Relaxed structures from a DFT study of the etch step (*O)SiF3 + CHF3(g) → *OCHF2 + SiF4(g) (CHF3 breaking the last Si-O back bond; once the site has reacted with 2 HF) on α-cristobalite SiO2(101) with 4.9 single silanols per nm²

They can include metastable forms, forms that only their symmetry keeps from distorting, and reference structures, such as a clean host or a free molecule. Many lattices were held, and may come from another functional. Learned potentials proposed many of the starting structures, and made any amorphous part.

A slab (1 C, 6 F, 18 H, 63 O and 32 Si atoms), relaxed in r2SCAN+rVV10 with the first 40 atoms held:
120
Lattice="12.8567 0 0 -2.0524 12.6918 0 0 0 25" pbc="T T F"
H 7.08 2.814 6
H 3.353 5.987 6
H -0.375 9.16 6
H 8.755 12.333 6
H 1.73 0.184 6.474
H 10.859 3.357 6.474
H 7.132 6.53 6.474
H 3.405 9.703 6.474
O 5.86 1.102 7.332
O 2.133 4.275 7.332
O 11.262 7.448 7.332
O 7.535 10.621 7.332
Si 6.589 2.542 7.355
Si 2.862 5.715 7.355
Si -0.866 8.888 7.355
Si 8.264 12.061 7.355
Si 2.254 0.295 7.843
O 9.267 0.518 7.774
Si 11.383 3.467 7.843
O 5.539 3.691 7.774
Si 7.656 6.64 7.843
O 1.812 6.864 7.774
Si 3.929 9.813 7.843
O 10.941 10.037 7.774
O 0 2.816 7.898
O 9.129 5.989 7.898
O 5.402 9.162 7.898
O 1.675 12.335 7.898
Si 5.232 0.017 8.345
O 2.383 1.84 8.29
Si 1.505 3.19 8.345
O 11.512 5.013 8.29
Si 10.634 6.363 8.345
O 7.785 8.186 8.29
Si 6.907 9.536 8.345
O 4.058 11.358 8.29
O 7.806 2.577 8.414
O 4.078 5.75 8.414
O 0.351 8.923 8.414
O 9.481 12.096 8.414
Si 9.105 1.719 8.848
Si 5.38 4.894 8.847
O 10.408 2.669 8.869
O 6.679 5.851 8.861
Si 1.65 8.064 8.853
O 2.953 9.022 8.863
Si 10.778 11.236 8.852
O -0.778 12.194 8.862
O 1.531 3.848 9.819
O 10.663 7.061 9.8
O 6.964 10.156 9.827
O 5.251 0.615 9.856
O 5.216 4.293 10.333
O 1.464 7.468 10.341
O 10.549 10.664 10.342
O 8.903 1.12 10.356
H 5.569 12.086 10.857
O 9.063 5.571 11.206
Si 9.954 6.919 11.236
O 1.534 11.759 11.176
Si 4.494 0.412 11.281
O 0.057 2.253 11.269
Si 0.864 3.656 11.271
O 5.353 8.677 11.341
Si 6.228 10.025 11.258
O 5.258 11.333 11.383
O 3.604 1.721 11.612
O -0.137 4.885 11.586
O 8.993 8.169 11.557
Si 9.449 1.553 11.831
O 9.631 3.146 11.946
Si 5.696 4.603 11.85
Si 1.923 7.752 11.873
Si 11.024 10.906 11.872
O 10.86 0.855 12.143
O 7.164 3.988 12.141
O 5.798 6.191 12.104
O 2.025 9.336 12.148
O -0.405 10.207 12.114
O 3.377 7.123 12.164
O -1.665 12.486 12.172
Si 8.706 4.432 12.295
Si 1.125 10.67 12.321
H 4.166 12.249 12.334
Si 12.43 1.167 12.371
O 2.018 3.656 12.404
O 11.104 6.849 12.371
Si 4.922 7.52 12.407
O 7.351 10.061 12.412
O 5.541 0.244 12.517
Si -0.414 6.011 12.722
Si 3.382 2.856 12.753
O 4.633 3.874 12.823
O 0.846 7.014 12.835
Si 8.69 9.226 12.755
O 8.345 1.037 12.895
O 9.945 10.234 12.863
O 9.002 4.943 13.806
O 1.292 11.308 13.8
O -0.194 1.763 13.87
O 5.136 8.03 13.923
H 2.125 11.766 13.96
H 9.932 4.964 14.083
O -0.794 5.292 14.138
O 8.337 8.464 14.146
H 0.692 1.645 14.238
O 3.098 2.2 14.214
H 6.038 8.202 14.223
Si 7.739 1.046 14.367
H -0.25 4.551 14.426
H 8.875 7.716 14.422
F 6.533 2.038 14.541
H 3.863 1.924 14.727
F 8.295 11.887 14.711
F 5.2 12.305 14.772
F 8.83 1.514 15.402
F 10.334 11.776 15.462
C 9.115 12.275 15.709
H 11.199 0.671 15.77
F 8.663 11.736 16.847

A slab (1 C, 6 F, 18 H, 63 O and 32 Si atoms), relaxed in r2SCAN+rVV10 with the first 40 atoms held:
120
Lattice="12.8567 0 0 -2.0524 12.6918 0 0 0 25" pbc="T T F"
H 7.08 2.814 6
H 3.353 5.987 6
H -0.375 9.16 6
H 8.755 12.333 6
H 1.73 0.184 6.474
H 10.859 3.357 6.474
H 7.132 6.53 6.474
H 3.405 9.703 6.474
O 5.86 1.102 7.332
O 2.133 4.275 7.332
O 11.262 7.448 7.332
O 7.535 10.621 7.332
Si 6.589 2.542 7.355
Si 2.862 5.715 7.355
Si -0.866 8.888 7.355
Si 8.264 12.061 7.355
Si 2.254 0.295 7.843
O 9.267 0.518 7.774
Si 11.383 3.467 7.843
O 5.539 3.691 7.774
Si 7.656 6.64 7.843
O 1.812 6.864 7.774
Si 3.929 9.813 7.843
O 10.941 10.037 7.774
O 0 2.816 7.898
O 9.129 5.989 7.898
O 5.402 9.162 7.898
O 1.675 12.335 7.898
Si 5.232 0.017 8.345
O 2.383 1.84 8.29
Si 1.505 3.19 8.345
O 11.512 5.013 8.29
Si 10.634 6.363 8.345
O 7.785 8.186 8.29
Si 6.907 9.536 8.345
O 4.058 11.358 8.29
O 7.806 2.577 8.414
O 4.078 5.75 8.414
O 0.351 8.923 8.414
O 9.481 12.096 8.414
Si 10.771 11.235 8.849
Si 9.106 1.717 8.852
O 10.409 2.667 8.874
Si 5.376 4.894 8.854
O 6.68 5.846 8.86
Si 1.649 8.06 8.855
O 2.949 9.027 8.862
O -0.773 12.184 8.866
O 1.575 3.964 9.753
O 10.686 7.071 9.792
O 7.014 10.133 9.83
O 5.203 0.569 9.89
O 5.205 4.304 10.349
O 1.474 7.457 10.34
O 10.471 10.682 10.33
O 8.925 1.107 10.371
H 5.815 12.114 10.808
O 0.534 2.13 11.168
Si 1.023 3.669 11.228
O 9.173 5.489 11.168
Si 10.018 6.862 11.24
Si 6.3 10.024 11.27
O 5.397 11.395 11.316
Si 4.566 0.397 11.376
O 5.358 8.728 11.377
O 1.62 11.75 11.446
O -0.137 4.724 11.617
O 9.037 8.087 11.602
O 11.188 0.95 11.771
Si 9.689 1.497 11.77
O 3.76 1.709 11.836
Si 5.761 4.63 11.843
O -0.38 10.05 11.85
Si 11.066 10.828 11.827
Si 1.957 7.676 11.875
O 9.673 3.079 11.991
O 7.222 3.988 12.058
O 5.883 6.225 12.065
O 3.434 7.077 12.116
H 4.433 12.216 12.132
O 2.048 9.254 12.215
O -1.499 12.375 12.199
Si -0.143 1.135 12.254
O 2.222 3.85 12.284
Si 8.763 4.385 12.28
O 11.189 6.783 12.35
Si 4.959 7.516 12.399
O 7.43 10.032 12.412
Si 1.068 10.528 12.381
O 5.807 0.203 12.466
Si -0.371 5.894 12.728
Si 3.461 2.974 12.824
O 0.915 6.869 12.817
Si 8.754 9.172 12.776
O 4.755 3.929 12.898
O 10.026 10.165 12.869
O 8.903 0.693 12.976
O -0.014 1.824 13.718
O 9.024 4.965 13.772
O 5.137 7.986 13.93
O 0.871 10.945 13.923
F 6.602 1.885 14.028
H 0.879 1.858 14.098
H 9.932 4.909 14.107
O -0.766 5.201 14.149
C 9.477 0.557 14.211
O 8.386 8.433 14.173
F 4.864 11.73 14.193
F 8.427 12.334 14.179
O 2.928 2.461 14.272
H 6.028 8.172 14.253
Si 6.161 0.42 14.428
H -0.349 4.36 14.369
H 8.834 7.611 14.396
H 1.499 11.515 14.374
F 4.565 0.299 14.622
F 10.042 1.737 14.597
H 3.462 1.825 14.759
H 8.755 0.252 14.966
F 6.535 0.533 15.984

A slab (1 C, 6 F, 18 H, 63 O and 32 Si atoms), relaxed in r2SCAN+rVV10 with the first 40 atoms held:
120
Lattice="12.8567 0 0 -2.0524 12.6918 0 0 0 25" pbc="T T F"
H 7.08 2.814 6
H 3.353 5.987 6
H -0.375 9.16 6
H 8.755 12.333 6
H 1.73 0.184 6.474
H 10.859 3.357 6.474
H 7.132 6.53 6.474
H 3.405 9.703 6.474
O 5.86 1.102 7.332
O 2.133 4.275 7.332
O 11.262 7.448 7.332
O 7.535 10.621 7.332
Si 6.589 2.542 7.355
Si 2.862 5.715 7.355
Si -0.866 8.888 7.355
Si 8.264 12.061 7.355
Si 2.254 0.295 7.843
O 9.267 0.518 7.774
Si 11.383 3.467 7.843
O 5.539 3.691 7.774
Si 7.656 6.64 7.843
O 1.812 6.864 7.774
Si 3.929 9.813 7.843
O 10.941 10.037 7.774
O 0 2.816 7.898
O 9.129 5.989 7.898
O 5.402 9.162 7.898
O 1.675 12.335 7.898
Si 5.232 0.017 8.345
O 2.383 1.84 8.29
Si 1.505 3.19 8.345
O 11.512 5.013 8.29
Si 10.634 6.363 8.345
O 7.785 8.186 8.29
Si 6.907 9.536 8.345
O 4.058 11.358 8.29
O 7.806 2.577 8.414
O 4.078 5.75 8.414
O 0.351 8.923 8.414
O 9.481 12.096 8.414
Si 9.108 1.721 8.849
O 10.409 2.673 8.869
Si 5.379 4.892 8.85
O 6.678 5.85 8.861
Si 1.651 8.065 8.856
O 2.953 9.022 8.863
Si 10.777 11.237 8.85
O -0.774 12.19 8.865
O 1.534 3.874 9.805
O 10.656 7.055 9.802
O 6.958 10.137 9.832
O 5.25 0.61 9.85
O 5.208 4.288 10.336
O 10.531 10.679 10.344
O 8.93 1.131 10.361
O 1.465 7.496 10.357
H 5.534 12.091 10.785
O 0.098 2.242 11.231
Si 0.858 3.672 11.25
O 9.037 5.565 11.2
Si 9.931 6.912 11.23
Si 4.515 0.477 11.291
Si 6.193 10.052 11.255
O 5.21 11.347 11.313
O 1.607 11.785 11.305
O 5.336 8.688 11.384
O 3.534 1.753 11.505
O 8.981 8.178 11.535
O -0.179 4.874 11.553
Si 9.475 1.552 11.839
Si 5.663 4.583 11.864
Si 1.892 7.746 11.904
Si 11.006 10.918 11.872
O 9.6 3.147 11.995
O 5.753 6.174 12.119
O -0.414 10.221 12.09
O 10.899 0.891 12.165
O 7.136 3.991 12.171
O 3.351 7.138 12.211
O 1.979 9.32 12.249
O -1.659 12.489 12.199
Si 8.677 4.442 12.311
Si 12.47 1.198 12.376
O 2.008 3.717 12.388
O 11.078 6.842 12.371
Si 4.904 7.517 12.427
O 7.335 10.094 12.4
Si 1.113 10.676 12.371
O 5.56 0.547 12.521
H 4.215 12.573 12.485
Si 3.332 2.834 12.7
Si -0.452 5.978 12.711
Si 8.663 9.234 12.73
O 8.342 0.926 12.839
O 4.604 3.827 12.826
O 0.809 6.982 12.836
O 9.926 10.24 12.868
O -0.106 1.846 13.841
O 8.97 5.024 13.799
F 4.352 10.692 13.757
O 1.282 11.354 13.848
O 5.152 7.989 13.96
H 0.817 1.821 14.139
O 2.983 2.07 14.099
H 9.889 4.975 14.106
O -0.827 5.231 14.112
O 8.305 8.437 14.104
C 8.256 1.002 14.186
H 6.073 8.113 14.234
H 3.496 1.279 14.305
H -0.389 4.395 14.312
H 8.767 7.611 14.289
H 7.269 1.34 14.51
H 1.001 10.821 14.598
F 9.209 1.84 14.687
F 6.446 12.467 14.726
Si 4.103 10.47 15.282
F 2.915 9.474 15.501
F 3.691 11.846 15.912
F 5.385 9.96 16.01

A slab (1 C, 6 F, 18 H, 63 O and 32 Si atoms), relaxed in r2SCAN+rVV10 with the first 40 atoms held:
120
Lattice="12.8567 0 0 -2.0524 12.6918 0 0 0 25" pbc="T T F"
H 7.08 2.814 6
H 3.353 5.987 6
H -0.375 9.16 6
H 8.755 12.333 6
H 1.73 0.184 6.474
H 10.859 3.357 6.474
H 7.132 6.53 6.474
H 3.405 9.703 6.474
O 5.86 1.102 7.332
O 2.133 4.275 7.332
O 11.262 7.448 7.332
O 7.535 10.621 7.332
Si 6.589 2.542 7.355
Si 2.862 5.715 7.355
Si -0.866 8.888 7.355
Si 8.264 12.061 7.355
Si 2.254 0.295 7.843
O 9.267 0.518 7.774
Si 11.383 3.467 7.843
O 5.539 3.691 7.774
Si 7.656 6.64 7.843
O 1.812 6.864 7.774
Si 3.929 9.813 7.843
O 10.941 10.037 7.774
O 0 2.816 7.898
O 9.129 5.989 7.898
O 5.402 9.162 7.898
O 1.675 12.335 7.898
Si 5.232 0.017 8.345
O 2.383 1.84 8.29
Si 1.505 3.19 8.345
O 11.512 5.013 8.29
Si 10.634 6.363 8.345
O 7.785 8.186 8.29
Si 6.907 9.536 8.345
O 4.058 11.358 8.29
O 7.806 2.577 8.414
O 4.078 5.75 8.414
O 0.351 8.923 8.414
O 9.481 12.096 8.414
Si 9.103 1.719 8.849
Si 10.777 11.238 8.845
O 10.409 2.669 8.87
Si 5.378 4.891 8.854
O 6.679 5.85 8.862
Si 1.651 8.065 8.855
O 2.954 9.021 8.864
O -0.775 12.19 8.866
O 1.549 3.885 9.8
O 10.655 7.046 9.807
O 6.946 10.153 9.831
O 5.273 0.601 9.853
O 5.209 4.291 10.343
O 10.53 10.665 10.333
O 8.906 1.122 10.355
O 1.455 7.496 10.354
H 5.4 11.986 10.915
O 0.209 2.192 11.221
O 9.117 5.478 11.21
Si 9.965 6.855 11.248
Si 4.534 0.428 11.288
Si 0.915 3.649 11.258
Si 6.226 9.974 11.267
O 1.661 11.716 11.259
O 5.446 8.567 11.352
O 5.176 11.206 11.443
O 3.541 1.692 11.508
O -0.152 4.815 11.594
O 8.991 8.097 11.589
Si 9.526 1.469 11.817
Si 11.056 10.866 11.847
Si 5.695 4.522 11.875
Si 1.928 7.714 11.892
O 10.983 0.817 12.004
O -0.37 10.151 12.022
O 9.633 3.053 12.058
O 7.177 3.925 12.123
O 3.39 7.083 12.129
O 5.785 6.097 12.206
O -1.584 12.428 12.21
Si 12.53 1.137 12.324
Si 8.713 4.364 12.32
O 2.028 9.282 12.271
Si 1.146 10.633 12.347
O 2.073 3.704 12.385
O 11.127 6.81 12.372
Si 4.932 7.454 12.426
O 7.384 10.058 12.398
O 5.573 0.496 12.526
H 4.11 12.424 12.618
Si 3.362 2.772 12.71
Si -0.409 5.948 12.73
O 4.659 3.73 12.831
O 0.863 6.937 12.836
Si 8.707 9.194 12.751
O 8.562 0.772 12.919
O 9.976 10.2 12.854
O -0.155 1.757 13.817
O 8.98 4.954 13.809
O 1.264 11.374 13.789
O 5.086 8.006 13.935
O 2.978 2.012 14.097
H 9.901 4.949 14.113
O -0.796 5.239 14.146
H 0.744 1.722 14.183
O 8.365 8.471 14.165
H 3.441 1.185 14.285
H 5.975 8.2 14.259
Si 8.58 0.09 14.359
H -0.303 4.455 14.412
H 8.8 7.638 14.377
F 5.415 11.681 14.438
H 0.863 10.943 14.55
F 7.917 12.113 14.672
H 10.32 11.78 14.927
F -1.087 10.457 15.378
F 8.303 1.148 15.479
C -1.785 11.574 15.689
F -0.896 12.581 15.78
F 10.517 11.393 16.886

A slab (1 C, 6 F, 18 H, 63 O and 32 Si atoms), relaxed in r2SCAN+rVV10 with the first 40 atoms held:
120
Lattice="12.8567 0 0 -2.0524 12.6918 0 0 0 25" pbc="T T F"
H 7.08 2.814 6
H 3.353 5.987 6
H -0.375 9.16 6
H 8.755 12.333 6
H 1.73 0.184 6.474
H 10.859 3.357 6.474
H 7.132 6.53 6.474
H 3.405 9.703 6.474
O 5.86 1.102 7.332
O 2.133 4.275 7.332
O 11.262 7.448 7.332
O 7.535 10.621 7.332
Si 6.589 2.542 7.355
Si 2.862 5.715 7.355
Si -0.866 8.888 7.355
Si 8.264 12.061 7.355
Si 2.254 0.295 7.843
O 9.267 0.518 7.774
Si 11.383 3.467 7.843
O 5.539 3.691 7.774
Si 7.656 6.64 7.843
O 1.812 6.864 7.774
Si 3.929 9.813 7.843
O 10.941 10.037 7.774
O 0 2.816 7.898
O 9.129 5.989 7.898
O 5.402 9.162 7.898
O 1.675 12.335 7.898
Si 5.232 0.017 8.345
O 2.383 1.84 8.29
Si 1.505 3.19 8.345
O 11.512 5.013 8.29
Si 10.634 6.363 8.345
O 7.785 8.186 8.29
Si 6.907 9.536 8.345
O 4.058 11.358 8.29
O 7.806 2.577 8.414
O 4.078 5.75 8.414
O 0.351 8.923 8.414
O 9.481 12.096 8.414
Si 9.101 1.717 8.844
Si 5.381 4.894 8.846
Si 10.778 11.239 8.847
O 10.408 2.664 8.866
O 6.679 5.853 8.859
Si 1.651 8.063 8.854
O 2.952 9.023 8.862
O -0.777 12.193 8.862
O 1.548 3.834 9.825
O 10.653 7.053 9.807
O 6.973 10.159 9.825
O 5.262 0.619 9.852
O 8.876 1.095 10.336
O 5.221 4.291 10.329
O 1.47 7.475 10.346
O 10.552 10.677 10.344
H 5.576 12.086 10.861
O 1.541 11.78 11.176
Si 4.508 0.432 11.278
O 0.04 2.292 11.293
Si 0.898 3.664 11.29
O 9.094 5.581 11.277
Si 9.982 6.926 11.267
O 5.369 8.677 11.34
Si 6.242 10.026 11.258
O 5.272 11.331 11.39
O 3.619 1.739 11.599
O -0.074 4.919 11.589
O 9.038 8.193 11.592
Si 9.465 1.523 11.795
Si 5.725 4.602 11.838
O 9.654 3.116 11.884
Si 1.944 7.763 11.872
Si 11.042 10.94 11.861
O 10.874 0.791 12.041
O 7.186 3.968 12.11
O 5.829 6.192 12.087
O 2.043 9.353 12.135
O -0.396 10.215 12.112
O 3.399 7.132 12.155
O -1.631 12.513 12.174
Si 8.732 4.388 12.304
Si 1.141 10.682 12.304
H 4.167 12.256 12.349
Si 12.418 1.175 12.356
O 2.047 3.638 12.428
O 11.155 6.87 12.378
Si 4.947 7.512 12.399
O 7.369 10.053 12.41
O 5.547 0.258 12.518
Si -0.371 6.024 12.737
Si 3.423 2.853 12.77
O 4.66 3.894 12.82
Si 8.727 9.261 12.774
O 8.388 1.017 12.889
O 0.876 7.047 12.858
O 9.968 10.294 12.884
O -0.25 1.814 13.835
O 9.003 4.784 13.847
O 1.267 11.294 13.801
O 5.157 8.013 13.919
H 2.02 11.871 13.976
H 9.921 4.912 14.125
O -0.744 5.291 14.144
O 3.271 2.163 14.228
H 6.056 8.136 14.248
O 8.422 8.541 14.192
Si 7.817 0.958 14.373
H -0.237 4.512 14.399
H 0.062 1.239 14.54
F 6.661 1.991 14.624
F 5.218 12.212 14.681
H 4.073 2.145 14.76
H 9.132 8.43 14.83
H -0.661 10.278 14.782
F -1.823 11.84 15.29
F 8.953 1.274 15.409
C -1.248 10.662 15.615
F 10.617 9.809 15.947
F -0.493 10.857 16.693

A slab (1 C, 6 F, 18 H, 63 O and 32 Si atoms), relaxed in r2SCAN+rVV10 with the first 40 atoms held:
120
Lattice="12.8567 0 0 -2.0524 12.6918 0 0 0 25" pbc="T T F"
H 7.08 2.814 6
H 3.353 5.987 6
H -0.375 9.16 6
H 8.755 12.333 6
H 1.73 0.184 6.474
H 10.859 3.357 6.474
H 7.132 6.53 6.474
H 3.405 9.703 6.474
O 5.86 1.102 7.332
O 2.133 4.275 7.332
O 11.262 7.448 7.332
O 7.535 10.621 7.332
Si 6.589 2.542 7.355
Si 2.862 5.715 7.355
Si -0.866 8.888 7.355
Si 8.264 12.061 7.355
Si 2.254 0.295 7.843
O 9.267 0.518 7.774
Si 11.383 3.467 7.843
O 5.539 3.691 7.774
Si 7.656 6.64 7.843
O 1.812 6.864 7.774
Si 3.929 9.813 7.843
O 10.941 10.037 7.774
O 0 2.816 7.898
O 9.129 5.989 7.898
O 5.402 9.162 7.898
O 1.675 12.335 7.898
Si 5.232 0.017 8.345
O 2.383 1.84 8.29
Si 1.505 3.19 8.345
O 11.512 5.013 8.29
Si 10.634 6.363 8.345
O 7.785 8.186 8.29
Si 6.907 9.536 8.345
O 4.058 11.358 8.29
O 7.806 2.577 8.414
O 4.078 5.75 8.414
O 0.351 8.923 8.414
O 9.481 12.096 8.414
Si 10.776 11.236 8.847
Si 9.106 1.718 8.852
O 10.409 2.671 8.868
Si 5.378 4.892 8.852
O 6.679 5.849 8.861
Si 1.651 8.066 8.854
O 2.953 9.022 8.864
O -0.776 12.19 8.864
O 1.535 3.865 9.81
O 10.667 7.058 9.8
O 6.945 10.156 9.83
O 5.261 0.607 9.851
O 5.203 4.297 10.341
O 10.526 10.658 10.33
O 8.928 1.126 10.364
O 1.461 7.499 10.355
H 5.487 12.046 10.939
O 9.071 5.544 11.188
Si 9.952 6.897 11.23
Si 4.524 0.437 11.286
O 0.115 2.227 11.251
Si 0.877 3.656 11.263
Si 6.228 10 11.271
O 1.604 11.754 11.256
O 5.4 8.619 11.355
O 5.209 11.263 11.437
O 3.57 1.722 11.533
O -0.154 4.858 11.579
O 8.985 8.142 11.553
Si 9.484 1.541 11.84
Si 11.03 10.881 11.85
Si 5.685 4.559 11.869
Si 1.919 7.736 11.893
O 9.644 3.135 11.985
O -0.387 10.18 12.033
O 10.907 0.859 12.149
O 7.166 3.959 12.12
O 5.78 6.139 12.172
O 3.377 7.109 12.162
O -1.64 12.455 12.167
Si 8.7 4.419 12.289
O 2.017 9.309 12.256
Si 1.127 10.654 12.343
Si 12.48 1.154 12.362
O 2.036 3.693 12.392
O 11.102 6.83 12.369
Si 4.924 7.489 12.427
O 7.374 10.061 12.406
O 5.585 0.422 12.51
H 4.122 12.338 12.491
Si 3.357 2.811 12.718
Si -0.425 5.981 12.72
O 4.634 3.794 12.832
O 0.841 6.977 12.838
Si 8.7 9.205 12.75
O 8.408 0.987 12.912
O 9.972 10.196 12.855
O 8.977 4.975 13.792
O 1.27 11.37 13.798
O -0.108 1.756 13.853
O 5.108 8.025 13.939
H 0.821 1.743 14.138
O 2.991 2.057 14.116
H 9.902 4.972 14.085
O -0.808 5.263 14.134
O 8.353 8.436 14.139
H 6.004 8.21 14.247
H 3.521 1.282 14.342
H 8.797 7.604 14.333
Si 7.846 1.064 14.402
H -0.291 4.499 14.41
F 6.744 2.16 14.592
H 1.209 10.815 14.58
F 8.376 11.753 14.804
F 5.208 12.365 14.817
F 9.007 1.438 15.4
F 10.445 11.684 15.475
H 11.358 0.635 15.632
C 9.245 12.241 15.71
F 8.838 11.857 16.924

A slab (1 C, 6 F, 18 H, 63 O and 32 Si atoms), relaxed in r2SCAN+rVV10 with the first 40 atoms held:
120
Lattice="12.8567 0 0 -2.0524 12.6918 0 0 0 25" pbc="T T F"
H 7.08 2.814 6
H 3.353 5.987 6
H -0.375 9.16 6
H 8.755 12.333 6
H 1.73 0.184 6.474
H 10.859 3.357 6.474
H 7.132 6.53 6.474
H 3.405 9.703 6.474
O 5.86 1.102 7.332
O 2.133 4.275 7.332
O 11.262 7.448 7.332
O 7.535 10.621 7.332
Si 6.589 2.542 7.355
Si 2.862 5.715 7.355
Si -0.866 8.888 7.355
Si 8.264 12.061 7.355
Si 2.254 0.295 7.843
O 9.267 0.518 7.774
Si 11.383 3.467 7.843
O 5.539 3.691 7.774
Si 7.656 6.64 7.843
O 1.812 6.864 7.774
Si 3.929 9.813 7.843
O 10.941 10.037 7.774
O 0 2.816 7.898
O 9.129 5.989 7.898
O 5.402 9.162 7.898
O 1.675 12.335 7.898
Si 5.232 0.017 8.345
O 2.383 1.84 8.29
Si 1.505 3.19 8.345
O 11.512 5.013 8.29
Si 10.634 6.363 8.345
O 7.785 8.186 8.29
Si 6.907 9.536 8.345
O 4.058 11.358 8.29
O 7.806 2.577 8.414
O 4.078 5.75 8.414
O 0.351 8.923 8.414
O 9.481 12.096 8.414
Si 9.106 1.72 8.853
O 10.408 2.671 8.869
Si 5.378 4.894 8.852
O 6.679 5.85 8.861
Si 1.647 8.063 8.852
O 2.953 9.018 8.864
Si 10.779 11.237 8.851
O -0.775 12.193 8.863
O 1.541 3.87 9.805
O 10.68 7.059 9.797
O 6.955 10.137 9.839
O 5.253 0.602 9.856
O 5.199 4.311 10.346
O 1.424 7.478 10.338
O 10.549 10.677 10.346
O 8.919 1.14 10.37
H 5.542 12.022 10.92
O 0.112 2.218 11.217
O 9.085 5.528 11.168
Si 9.968 6.883 11.225
O 1.592 11.713 11.219
Si 4.509 0.397 11.286
Si 0.875 3.646 11.25
O 5.375 8.605 11.346
Si 6.234 9.967 11.276
O 5.248 11.259 11.44
O 9.003 8.131 11.545
O 3.565 1.68 11.573
O -0.162 4.841 11.57
Si 9.473 1.538 11.854
Si 5.676 4.566 11.876
Si 1.898 7.704 11.871
Si 11.028 10.91 11.876
O 9.626 3.13 12.041
O 10.903 0.863 12.136
O 7.161 3.973 12.12
O 3.354 7.055 12.093
O -0.398 10.209 12.105
O 5.77 6.143 12.208
O 2.021 9.281 12.207
O -1.643 12.48 12.207
Si 8.693 4.432 12.292
Si 1.139 10.629 12.346
Si 12.47 1.181 12.364
O 2.036 3.68 12.375
O 11.107 6.814 12.369
Si 4.877 7.479 12.413
O 7.357 9.978 12.434
H 4.172 12.305 12.407
O 5.571 0.333 12.511
Si 3.351 2.803 12.726
Si -0.428 5.951 12.723
O 4.633 3.781 12.828
O 0.834 6.953 12.836
Si 8.724 9.174 12.756
O 8.403 0.946 12.912
O 9.939 10.234 12.858
O -0.132 1.85 13.824
O 8.958 5.052 13.775
O 1.291 11.265 13.835
O 4.95 8.039 13.923
O 2.974 2.098 14.146
H 9.876 5.024 14.09
O -0.813 5.212 14.124
H 0.778 1.803 14.157
H 8.7 7.432 14.172
O 8.507 8.378 14.157
H 2.158 11.198 14.246
H -0.398 4.363 14.319
H 5.769 8.397 14.282
Si 7.83 1.026 14.4
H 3.52 1.359 14.432
F 6.753 2.151 14.571
F 5.126 12.345 14.795
F 7.876 11.211 15.045
F 8.984 1.341 15.415
F 6.357 9.827 15.764
C 7.49 10.474 16.099
H 8.269 9.761 16.371
F 7.206 11.303 17.108

A slab (1 C, 2 F, 18 H, 63 O and 31 Si atoms), relaxed in r2SCAN+rVV10 with the first 40 atoms held:
115
Lattice="12.8567 0 0 -2.0524 12.6918 0 0 0 25" pbc="T T F"
H 7.08 2.814 6
H 3.353 5.987 6
H -0.375 9.16 6
H 8.755 12.333 6
H 1.73 0.184 6.474
H 10.859 3.357 6.474
H 7.132 6.53 6.474
H 3.405 9.703 6.474
O 5.86 1.102 7.332
O 2.133 4.275 7.332
O 11.262 7.448 7.332
O 7.535 10.621 7.332
Si 6.589 2.542 7.355
Si 2.862 5.715 7.355
Si -0.866 8.888 7.355
Si 8.264 12.061 7.355
Si 2.254 0.295 7.843
O 9.267 0.518 7.774
Si 11.383 3.467 7.843
O 5.539 3.691 7.774
Si 7.656 6.64 7.843
O 1.812 6.864 7.774
Si 3.929 9.813 7.843
O 10.941 10.037 7.774
O 0 2.816 7.898
O 9.129 5.989 7.898
O 5.402 9.162 7.898
O 1.675 12.335 7.898
Si 5.232 0.017 8.345
O 2.383 1.84 8.29
Si 1.505 3.19 8.345
O 11.512 5.013 8.29
Si 10.634 6.363 8.345
O 7.785 8.186 8.29
Si 6.907 9.536 8.345
O 4.058 11.358 8.29
O 7.806 2.577 8.414
O 4.078 5.75 8.414
O 0.351 8.923 8.414
O 9.481 12.096 8.414
Si 9.107 1.72 8.849
O 10.408 2.675 8.869
Si 5.379 4.892 8.851
O 6.679 5.849 8.862
Si 1.65 8.065 8.855
O 2.953 9.021 8.864
Si 10.777 11.238 8.85
O -0.774 12.189 8.864
O 1.541 3.874 9.804
O 10.666 7.048 9.804
O 6.932 10.153 9.831
O 5.265 0.599 9.855
O 5.205 4.292 10.34
O 10.529 10.677 10.342
O 8.932 1.134 10.359
O 1.452 7.499 10.356
H 5.429 12.028 10.992
O 0.13 2.209 11.216
Si 0.873 3.647 11.248
O 9.064 5.524 11.189
Si 9.948 6.88 11.232
Si 4.511 0.445 11.283
O 5.398 8.589 11.342
Si 6.203 9.988 11.267
O 1.621 11.743 11.275
O 5.152 11.219 11.443
O 3.519 1.714 11.483
O 8.988 8.133 11.545
O -0.176 4.835 11.562
Si 9.483 1.528 11.839
Si 5.667 4.544 11.874
Si 1.898 7.719 11.9
Si 11.019 10.897 11.869
O 10.915 0.866 12.127
O 9.611 3.118 12.051
O -0.399 10.197 12.062
O 7.149 3.952 12.153
O 5.754 6.119 12.195
O 3.36 7.099 12.166
O -1.644 12.464 12.215
Si 8.684 4.421 12.311
O 1.991 9.289 12.279
Si 12.481 1.175 12.362
O 2.028 3.697 12.382
O 11.093 6.81 12.373
Si 4.907 7.479 12.426
O 7.355 10.044 12.4
Si 1.125 10.649 12.36
O 5.531 0.536 12.535
H 4.121 12.508 12.625
Si 3.332 2.784 12.691
Si -0.44 5.943 12.718
Si 8.686 9.194 12.738
O 8.375 0.866 12.838
O 4.624 3.75 12.824
O 0.824 6.944 12.836
O 9.944 10.207 12.862
O -0.115 1.845 13.822
O 8.949 5.026 13.797
O 1.288 11.366 13.815
O 5.092 8.032 13.933
C 8.047 1.243 14.101
H 0.803 1.807 14.137
O 2.973 2.007 14.079
H 7.289 2.032 14.128
H 9.864 4.979 14.117
O -0.814 5.197 14.119
O 8.353 8.409 14.123
H 3.443 1.179 14.243
H 5.99 8.222 14.233
H -0.413 4.336 14.291
H 8.737 7.536 14.261
H 1.294 10.803 14.593
F 7.58 0.156 14.753
F 9.157 1.671 14.773
